Relaxed structures from a DFT study of HNMe2 adsorbed on bare monoclinic HfO2(-111)

They can include metastable forms and reference structures, such as a clean host or a free molecule. Learned potentials proposed many of the starting structures, and made any amorphous part.

A slab (C2H7Hf36NO72), relaxed in r2SCAN+rVV10 with the first 36 atoms held:
118
Lattice="11.8704 0 0 -4.9449 11.0328 0 0 0 30" pbc="T T F"
O 7.925 3.174 5
O 2.319 6.852 5
O -3.286 10.529 5
O 10.59 0.415 5.448
O 4.985 4.093 5.448
O -0.62 7.771 5.448
O 4.385 0.5 5.553
O -1.22 4.177 5.553
O 5.045 7.855 5.553
O 8.164 0.628 5.949
Hf 9.442 2.306 5.904
O 2.559 4.306 5.949
Hf 3.837 5.984 5.904
O -3.046 7.983 5.949
Hf -1.768 9.662 5.904
O 1.771 1.988 6.135
O 8.036 5.665 6.135
O 2.431 9.343 6.135
Hf 3.791 2.556 6.16
Hf -1.815 6.234 6.16
Hf 4.451 9.911 6.16
Hf 6.25 0.095 6.445
Hf 0.579 0.316 6.425
Hf 0.645 3.773 6.445
Hf 6.844 3.994 6.425
Hf 6.91 7.45 6.445
Hf 1.239 7.671 6.425
O 5.826 2.099 6.943
O 0.221 5.776 6.943
O 6.486 9.454 6.943
O -0.571 2.208 7.154
O 5.695 5.886 7.154
O 0.089 9.564 7.154
O 8.513 3.061 7.492
O 2.908 6.738 7.492
O -2.697 10.416 7.492
O 3.733 2.9 8.132
O -1.868 6.568 8.132
O 4.402 10.255 8.129
O 6.634 0.18 8.496
O 1.038 3.858 8.5
O 7.299 7.537 8.496
O 0.229 0.265 8.736
O 6.492 3.945 8.732
O 0.884 7.615 8.735
Hf 5.472 2.034 9.047
Hf -0.113 5.696 9.032
Hf 6.148 9.378 9.031
O 4.21 0.426 9.192
O -1.39 4.109 9.192
O 4.871 7.79 9.179
Hf -0.28 2.245 9.274
Hf 5.976 5.918 9.272
Hf 0.374 9.596 9.268
Hf 8.541 3.54 9.496
Hf 2.933 7.221 9.494
Hf -2.671 10.894 9.5
O 9.651 1.671 9.583
O 4.041 5.357 9.592
O -1.57 9.023 9.577
Hf 8.372 0.078 9.731
Hf -2.837 7.432 9.74
Hf 2.791 3.744 9.771
O 8.022 5.516 10.049
O 2.42 9.2 10.03
O 1.76 1.84 10.059
O 7.232 1.919 10.261
O 1.618 5.59 10.283
O -3.994 9.27 10.28
O -1.093 6.554 10.649
O 5.174 10.228 10.648
O 4.507 2.87 10.652
O -0.252 2.739 11.284
O 6.015 6.448 11.274
O 0.397 10.068 11.277
O 8.841 3.575 11.616
O 3.207 7.277 11.608
O -2.39 10.919 11.616
O 8.03 0.006 11.822
O -3.182 7.36 11.835
O 2.445 3.687 11.88
Hf 1.412 1.786 12.349
Hf 7.601 2.009 12.302
Hf 7.667 5.462 12.327
Hf 1.988 5.706 12.324
Hf 2.064 9.15 12.34
Hf -3.608 9.362 12.329
O 6.479 3.797 12.519
O 0.211 0.12 12.62
Hf -1.154 6.902 12.617
O 0.864 7.482 12.636
Hf 5.12 10.586 12.613
Hf 4.458 3.22 12.719
O 5.694 1.468 12.808
Hf -1.191 3.477 12.869
O 0.081 5.162 12.859
Hf 5.055 7.168 12.854
O 6.362 8.836 12.879
Hf -0.536 10.828 12.859
O 9.464 1.605 13.225
O 3.823 5.371 13.244
O -1.746 8.958 13.231
O 3.255 1.64 13.35
O -2.357 5.365 13.334
O 3.923 9.051 13.326
O 0.325 2.6 13.781
O 6.534 6.215 13.782
O 0.985 9.968 13.776
H 5.377 4.534 14.886
H 7.074 2.976 14.999
N 5.058 3.565 14.981
H 3.085 4.146 15.429
H 5.926 1.718 15.509
C 6.157 2.782 15.559
H 3.511 2.505 15.923
C 3.874 3.53 15.858
H 6.339 3.064 16.601
H 4.11 3.896 16.862

A slab (C2H7Hf36NO72), relaxed in r2SCAN+rVV10 with the first 36 atoms held:
118
Lattice="11.8704 0 0 -4.9449 11.0328 0 0 0 30" pbc="T T F"
O 7.925 3.174 5
O 2.319 6.852 5
O -3.286 10.529 5
O 10.59 0.415 5.448
O 4.985 4.093 5.448
O -0.62 7.771 5.448
O 4.385 0.5 5.553
O -1.22 4.177 5.553
O 5.045 7.855 5.553
O 8.164 0.628 5.949
Hf 9.442 2.306 5.904
O 2.559 4.306 5.949
Hf 3.837 5.984 5.904
O -3.046 7.983 5.949
Hf -1.768 9.662 5.904
O 1.771 1.988 6.135
O 8.036 5.665 6.135
O 2.431 9.343 6.135
Hf 3.791 2.556 6.16
Hf -1.815 6.234 6.16
Hf 4.451 9.911 6.16
Hf 6.25 0.095 6.445
Hf 0.579 0.316 6.425
Hf 0.645 3.773 6.445
Hf 6.844 3.994 6.425
Hf 6.91 7.45 6.445
Hf 1.239 7.671 6.425
O 5.826 2.099 6.943
O 0.221 5.776 6.943
O 6.486 9.454 6.943
O -0.571 2.208 7.154
O 5.695 5.886 7.154
O 0.089 9.564 7.154
O 8.513 3.061 7.492
O 2.908 6.738 7.492
O -2.697 10.416 7.492
O 3.733 2.9 8.132
O -1.868 6.568 8.132
O 4.403 10.255 8.129
O 6.634 0.18 8.496
O 1.038 3.858 8.5
O 7.299 7.537 8.496
O 0.229 0.265 8.736
O 6.492 3.945 8.732
O 0.884 7.615 8.735
Hf 5.473 2.034 9.047
Hf -0.113 5.696 9.032
Hf 6.148 9.378 9.031
O 4.21 0.426 9.192
O -1.39 4.109 9.191
O 4.871 7.79 9.179
Hf -0.28 2.245 9.274
Hf 5.976 5.919 9.272
Hf 0.374 9.597 9.268
Hf 8.541 3.54 9.496
Hf 2.933 7.221 9.494
Hf -2.671 10.894 9.5
O 9.651 1.671 9.583
O 4.041 5.357 9.592
O -1.57 9.024 9.577
Hf 8.372 0.078 9.731
Hf -2.837 7.432 9.74
Hf 2.791 3.744 9.771
O 8.022 5.516 10.048
O 2.42 9.2 10.03
O 1.76 1.84 10.059
O 7.231 1.919 10.261
O 1.618 5.59 10.283
O -3.993 9.271 10.28
O -1.093 6.554 10.649
O 5.174 10.228 10.648
O 4.507 2.87 10.652
O -0.253 2.739 11.284
O 6.015 6.448 11.274
O 0.397 10.069 11.278
O 8.84 3.576 11.616
O 3.207 7.278 11.608
O -2.39 10.92 11.616
O 8.03 0.006 11.822
O -3.182 7.36 11.835
O 2.445 3.687 11.88
Hf 1.412 1.786 12.349
Hf 7.601 2.009 12.302
Hf 7.667 5.462 12.327
Hf 1.988 5.706 12.324
Hf 2.064 9.151 12.34
Hf -3.608 9.362 12.329
O 6.479 3.797 12.518
O 0.21 0.121 12.62
Hf -1.154 6.903 12.617
O 0.864 7.482 12.635
Hf 5.12 10.587 12.613
Hf 4.458 3.221 12.719
O 5.694 1.468 12.809
Hf -1.191 3.477 12.869
O 0.081 5.163 12.86
Hf 5.055 7.168 12.853
O 6.362 8.836 12.879
Hf -0.536 10.828 12.86
O 9.464 1.605 13.225
O 3.823 5.372 13.243
O -1.746 8.959 13.231
O -2.357 5.365 13.334
O 3.923 9.051 13.326
O 3.254 1.641 13.351
O 0.324 2.6 13.781
O 6.533 6.215 13.782
O 0.985 9.968 13.776
H 5.384 4.537 14.881
H 7.074 2.976 15.004
N 5.059 3.57 14.98
H 3.091 4.164 15.429
H 5.922 1.721 15.511
C 6.155 2.784 15.562
H 3.508 2.521 15.928
C 3.877 3.544 15.859
H 6.336 3.067 16.604
H 4.117 3.913 16.861

A slab (C2H7Hf36NO72), relaxed in r2SCAN+rVV10 with the first 36 atoms held:
118
Lattice="11.8704 0 0 -4.9449 11.0328 0 0 0 30" pbc="T T F"
O 7.925 3.174 5
O 2.319 6.852 5
O -3.286 10.529 5
O 10.59 0.415 5.448
O 4.985 4.093 5.448
O -0.62 7.771 5.448
O 4.385 0.5 5.553
O -1.22 4.177 5.553
O 5.045 7.855 5.553
O 8.164 0.628 5.949
Hf 9.442 2.306 5.904
O 2.559 4.306 5.949
Hf 3.837 5.984 5.904
O -3.046 7.983 5.949
Hf -1.768 9.662 5.904
O 1.771 1.988 6.135
O 8.036 5.665 6.135
O 2.431 9.343 6.135
Hf 3.791 2.556 6.16
Hf -1.815 6.234 6.16
Hf 4.451 9.911 6.16
Hf 6.25 0.095 6.445
Hf 0.579 0.316 6.425
Hf 0.645 3.773 6.445
Hf 6.844 3.994 6.425
Hf 6.91 7.45 6.445
Hf 1.239 7.671 6.425
O 5.826 2.099 6.943
O 0.221 5.776 6.943
O 6.486 9.454 6.943
O -0.571 2.208 7.154
O 5.695 5.886 7.154
O 0.089 9.564 7.154
O 8.513 3.061 7.492
O 2.908 6.738 7.492
O -2.697 10.416 7.492
O 3.74 2.891 8.131
O -1.865 6.578 8.129
O 4.393 10.255 8.135
O 6.644 0.18 8.502
O 1.033 3.858 8.494
O 7.294 7.537 8.497
O 0.227 0.266 8.734
O 6.49 3.937 8.736
O 0.888 7.622 8.734
Hf 5.494 2.017 9.032
Hf -0.12 5.702 9.03
Hf 6.131 9.389 9.052
O 4.214 0.432 9.19
O -1.393 4.112 9.184
O 4.869 7.782 9.188
Hf -0.287 2.24 9.27
Hf 5.98 5.918 9.265
Hf 0.377 9.602 9.273
Hf 8.54 3.541 9.496
Hf 2.933 7.216 9.497
Hf -2.671 10.894 9.498
O 9.646 1.677 9.589
O 4.038 5.346 9.576
O -1.564 9.028 9.582
Hf 2.769 3.754 9.736
Hf -2.841 7.436 9.735
Hf 8.399 0.065 9.775
O 1.76 1.84 10.044
O 8.027 5.521 10.032
O 2.418 9.195 10.061
O 7.225 1.911 10.287
O 1.61 5.591 10.274
O -3.986 9.275 10.274
O 4.515 2.876 10.646
O -1.094 6.558 10.645
O 5.171 10.221 10.667
O -0.253 2.752 11.272
O 6.013 6.408 11.27
O 0.4 10.096 11.282
O 8.817 3.596 11.611
O 3.213 7.231 11.603
O -2.382 10.933 11.62
O 2.429 3.685 11.829
O -3.18 7.365 11.828
O 8.05 0.011 11.885
Hf 1.408 1.79 12.329
Hf 7.603 2.026 12.327
Hf 7.674 5.473 12.34
Hf 1.999 5.684 12.323
Hf 2.069 9.136 12.337
Hf -3.614 9.368 12.317
O 0.211 0.127 12.59
Hf 4.458 3.226 12.613
O 6.474 3.804 12.626
Hf -1.146 6.912 12.61
O 0.872 7.478 12.621
Hf 5.116 10.596 12.74
Hf 5.068 7.146 12.85
O 5.695 1.486 12.859
Hf -1.196 3.494 12.853
O 0.09 5.169 12.853
O 6.362 8.829 12.87
Hf -0.529 10.835 12.87
O 9.46 1.677 13.238
O 3.863 5.284 13.226
O -1.748 8.967 13.229
O 3.259 1.689 13.33
O -2.341 5.375 13.328
O 3.901 8.976 13.324
O 0.319 2.607 13.766
O 6.583 6.279 13.772
O 0.991 9.96 13.778
N 5.38 10.523 15.098
H 5.39 9.515 15.221
H -4.398 10.522 15.299
H 3.284 10.613 15.34
H -0.204 1.084 15.394
C 11.558 0.04 15.686
H 9.107 1.086 15.69
C 9.127 0.003 15.793
H 6.602 10.982 16.777
H 4.205 10.774 16.855
